Relaxed structures: YSb on GaSb(110)

The contact is strained to fit the semiconductor's face, in one or more orientations, and the learned potential PET-MAD chose the terminations. DFT then relaxed each cell, with the semiconductor's middle held.

A periodic cell with two interfaces (28 Ga, 40 Sb and 12 Y atoms), relaxed in r2SCAN:
80
Lattice="4.3361 6.1322 0 -4.3361 6.1322 0 -0.0186 6.0828 43.9311" pbc="T T T"
Ga 0 6.132 1.084
Sb -2.168 7.665 1.084
Sb 2.168 7.665 1.084
Ga 0 12.264 1.084
Sb 0 4.599 3.252
Ga -2.168 9.198 3.252
Ga 2.168 9.198 3.252
Sb 0 10.731 3.252
Ga 0 6.132 5.42
Sb -2.168 7.665 5.42
Sb 2.168 7.665 5.42
Ga 0 12.264 5.42
Sb -0.004 4.595 7.581
Ga -2.172 9.185 7.593
Ga 2.164 9.185 7.593
Sb -0.004 10.727 7.581
Ga -0.006 6.122 9.74
Ga -0.006 12.254 9.74
Sb -2.174 7.654 9.762
Sb 2.162 7.654 9.762
Sb -0.008 4.544 11.869
Ga -2.176 9.149 11.949
Ga 2.16 9.149 11.949
Sb -0.008 10.676 11.869
Ga -0.008 6.049 14.005
Ga -0.008 12.181 14.005
Sb -2.176 7.697 14.153
Sb 2.16 7.697 14.153
Sb -0.01 4.87 16.393
Sb -0.01 11.002 16.393
Y -0.009 7.958 16.529
Y -0.009 14.09 16.529
Y -2.178 11.091 18.613
Y 2.158 11.091 18.613
Sb -2.177 8.024 18.68
Sb 2.159 8.024 18.68
Sb -0.01 4.951 20.831
Sb -0.01 11.084 20.831
Y -0.01 8.017 20.887
Y -0.01 14.149 20.887
Y -2.178 11.078 23.041
Y 2.158 11.078 23.041
Sb -2.178 8.012 23.096
Sb 2.158 8.012 23.096
Sb -0.009 4.941 25.249
Sb -0.009 11.074 25.249
Y -0.01 8.008 25.314
Y -0.01 14.141 25.314
Y -2.177 10.998 27.401
Y 2.159 10.998 27.401
Sb -2.178 7.909 27.534
Sb 2.158 7.909 27.534
Sb -0.01 4.596 29.777
Sb -0.01 10.728 29.777
Ga -2.178 9.08 29.925
Ga 2.158 9.08 29.925
Ga -0.012 6.044 31.983
Ga -0.012 12.176 31.983
Sb -2.18 7.571 32.06
Sb 2.156 7.571 32.06
Ga -2.181 9.146 34.19
Ga 2.155 9.146 34.19
Sb -0.013 10.678 34.169
Sb -0.013 16.81 34.169
Ga -0.016 6.072 36.339
Ga -0.015 12.205 36.339
Sb -2.184 13.748 36.349
Sb 2.153 13.748 36.349
Ga -2.187 9.149 38.511
Ga 2.149 9.149 38.511
Sb -0.019 10.682 38.511
Sb -0.019 16.814 38.511
Ga -0.019 6.083 40.679
Ga -0.019 12.215 40.679
Sb -2.187 13.748 40.679
Sb 2.149 13.748 40.679
Ga -2.187 9.149 42.847
Ga 2.149 9.149 42.847
Sb -0.019 10.682 42.847
Sb -0.019 16.814 42.847

A periodic cell with two interfaces (42 Ga, 60 Sb and 18 Y atoms), relaxed in r2SCAN:
120
Lattice="4.3361 6.1322 0 -8.6722 6.1322 0 1.4366 2.034 44.0726" pbc="T T T"
Ga -4.336 6.132 1.084
Ga 0 6.132 1.084
Ga 4.336 6.132 1.084
Sb -6.504 7.665 1.084
Sb -2.168 7.665 1.084
Sb 2.168 7.665 1.084
Ga -2.168 3.066 3.252
Ga 2.168 3.066 3.252
Sb -4.336 4.599 3.252
Sb 0 4.599 3.252
Ga -2.168 9.198 3.252
Sb -4.336 10.731 3.252
Ga -4.336 6.132 5.42
Ga 0 6.132 5.42
Ga 4.336 6.132 5.42
Sb -6.504 7.665 5.42
Sb -2.168 7.665 5.42
Sb 2.168 7.665 5.42
Ga -2.155 3.099 7.551
Sb -4.355 4.594 7.589
Sb 0.017 4.627 7.61
Ga -6.509 9.19 7.596
Ga -2.181 9.176 7.598
Sb -4.336 10.725 7.589
Ga 4.333 6.129 9.75
Sb -2.198 7.595 9.74
Sb 2.212 7.714 9.697
Ga -4.389 6.086 9.784
Ga 0.046 6.175 9.789
Sb -6.524 7.68 9.789
Ga -2.032 3.162 11.795
Sb -4.354 4.462 11.897
Ga -2.233 9.1 11.899
Sb -4.337 10.724 11.922
Ga 2.14 3.118 11.957
Sb 0.053 4.774 12.036
Sb -6.633 7.465 13.954
Sb 2.345 7.951 14.011
Ga -4.427 5.939 14.079
Ga 0.085 6.584 14.09
Sb -2.384 7.716 14.222
Ga -4.479 11.887 14.3
Sb -0.514 10.676 16.355
Sb -6.286 8.614 16.486
Y -3.417 9.723 16.492
Y -2 5.577 16.595
Y 3.84 7.483 16.625
Sb 0.867 6.366 16.669
Y 0.168 8.595 18.645
Sb -1.306 3.439 18.715
Y -5.596 6.51 18.706
Sb -2.733 7.606 18.691
Y 1.592 4.417 18.77
Sb -4.17 11.597 18.778
Y -2.007 5.497 20.922
Sb 0.877 6.527 20.9
Sb -6.34 8.534 20.947
Sb -0.555 10.599 20.902
Y 3.769 7.542 20.955
Y -3.445 9.58 20.962
Y 1.601 4.5 23.128
Y -5.624 6.501 23.13
Sb -2.721 7.496 23.137
Y 0.172 8.552 23.114
Sb -1.279 3.461 23.155
Sb -4.186 11.639 23.17
Sb -6.364 8.557 25.345
Y -3.468 9.53 25.298
Sb -0.554 10.568 25.302
Y -1.979 5.483 25.376
Sb 0.885 6.584 25.383
Y 3.784 7.577 25.417
Y -5.555 6.468 27.443
Sb -4.189 11.485 27.396
Y 1.619 4.552 27.474
Sb -2.671 7.595 27.587
Y 0.2 8.698 27.586
Sb -1.231 3.516 27.719
Ga -0.86 10.869 29.77
Sb 1.235 6.691 29.852
Ga -0.808 4.917 29.995
Ga 3.705 5.56 29.979
Sb -3.014 6.442 30.118
Sb -2.709 13.062 30.06
Sb -5.002 9.882 32.034
Ga -2.915 8.226 32.116
Sb -0.72 9.701 32.148
Sb -0.738 3.438 32.175
Ga 1.383 8.075 32.174
Ga -7.088 8.271 32.279
Ga -0.776 5.06 34.289
Sb 1.416 6.569 34.332
Sb -2.911 6.654 34.284
Ga -0.725 11.234 34.322
Ga -5.012 11.281 34.283
Sb -2.846 12.82 34.374
Ga 1.456 2.07 36.522
Sb -0.745 3.565 36.483
Ga 1.429 8.147 36.476
Ga -2.899 8.16 36.477
Sb -5.045 9.73 36.461
Sb -0.726 9.695 36.482
Ga -0.731 5.1 38.652
Ga 3.605 5.1 38.652
Sb -2.9 6.633 38.652
Sb 1.437 6.633 38.652
Ga -0.731 11.232 38.652
Sb -2.9 12.765 38.652
Ga 1.437 2.034 40.82
Sb -0.731 3.567 40.82
Ga -2.9 8.166 40.82
Ga 1.437 8.166 40.82
Sb -5.068 9.699 40.82
Sb -0.731 9.699 40.82
Ga -0.731 5.1 42.989
Ga 3.605 5.1 42.989
Sb -2.9 6.633 42.989
Sb 1.437 6.633 42.989
Ga -0.731 11.232 42.989
Sb -2.9 12.765 42.989
